Relaxed point defects in TiO2 (P21/m)

Each is one defect in a periodic cell, named by the atoms that it adds and removes. Nearby atoms may have rearranged, and its site needn't be the most stable one. Unless it was free, the lattice is the bulk crystal's, which may come from another functional.

One interstitial He atom (HeO64Ti32), relaxed in r2SCAN with the lattice free:
97
Lattice="-4.9374 -5.9394 0.113 4.9373 -5.9393 -0.1131 -2.4655 0.0001 19.2649" pbc="T T T"
O 3.835 -5.179 0.001
O -1.018 -8.144 0.147
O -1.019 -5.229 0.147
O -1.102 -2.254 0.113
Ti -0.541 -9.656 1.213
Ti -0.424 -6.686 1.228
Ti -0.543 -3.716 1.213
Ti -0.616 -0.747 1.195
O 0.247 -11.16 2.28
O 0.408 -8.219 2.299
O 0.407 -5.153 2.299
O 0.247 -2.213 2.28
O 3.127 -6.686 2.525
O -1.721 -9.602 2.67
O -1.573 -6.686 2.672
O -1.722 -3.771 2.67
Ti -0.957 -11.127 3.718
Ti -0.955 -2.244 3.719
Ti -0.735 -8.172 3.763
He -3.43 -6.686 3.764
Ti -0.735 -5.2 3.763
O -0.26 -9.704 4.781
O -0.186 -6.686 4.81
O -0.259 -3.669 4.781
O -0.388 -0.747 4.779
O 2.554 -5.178 5.108
O -2.271 -8.163 5.217
O -2.27 -5.209 5.217
O -2.383 -2.255 5.221
Ti 3.169 -6.686 6.137
Ti -1.759 -9.651 6.271
Ti -1.737 -6.686 6.29
Ti -1.759 -3.721 6.272
O -0.752 -11.15 7.191
O -0.736 -8.177 7.218
O -0.736 -5.195 7.218
O -0.752 -2.222 7.191
O 1.74 -3.708 7.348
O 1.727 -6.686 7.35
O -3.193 -6.686 7.45
O -3.198 -3.725 7.461
Ti 0.766 -8.166 8.323
Ti 0.766 -5.205 8.323
Ti 0.747 -2.234 8.313
Ti -4.191 -5.199 8.426
O 0.221 -9.662 9.378
O 0.222 -6.686 9.386
O 0.221 -3.71 9.378
O -4.717 -6.686 9.485
O 2.262 -5.2 9.786
O -2.675 -8.169 9.895
O -2.675 -5.203 9.895
O -2.676 -2.233 9.899
Ti 1.725 -6.686 10.848
Ti -3.21 -9.651 10.955
Ti -3.207 -6.685 10.951
Ti -3.21 -3.72 10.955
O 0.745 -8.172 11.819
O 0.745 -5.2 11.819
O -4.192 -8.17 11.93
O -4.192 -5.202 11.93
O -1.708 -9.654 12.066
O -1.709 -6.686 12.066
O -1.708 -3.718 12.066
O -1.708 -0.747 12.066
Ti -0.698 -8.171 13.003
Ti -0.698 -5.201 13.003
Ti -0.698 -2.231 13.003
Ti -5.635 -5.201 13.116
O -0.139 -9.657 14.062
O -0.134 -6.686 14.061
O -0.139 -3.716 14.062
O -5.08 -6.686 14.175
O -2.214 -11.137 14.466
O -2.208 -8.167 14.473
O -2.209 -5.206 14.473
O -2.214 -2.235 14.466
Ti -1.641 -9.656 15.515
Ti -1.628 -6.686 15.519
Ti -1.642 -3.716 15.515
Ti -1.653 -0.747 15.514
O -0.746 -8.178 16.586
O -0.747 -5.194 16.586
O -0.779 -2.226 16.594
O -5.716 -5.207 16.708
O 2.106 -6.686 16.841
O -2.807 -9.64 16.969
O -2.782 -6.686 16.983
O -2.808 -3.732 16.968
Ti -1.964 -11.142 18.037
Ti -1.908 -8.175 18.044
Ti -1.909 -5.197 18.045
Ti -1.965 -2.23 18.037
O -1.41 -9.674 19.125
O -1.343 -6.686 19.117
O -1.411 -3.698 19.125
O -6.402 -6.686 19.243
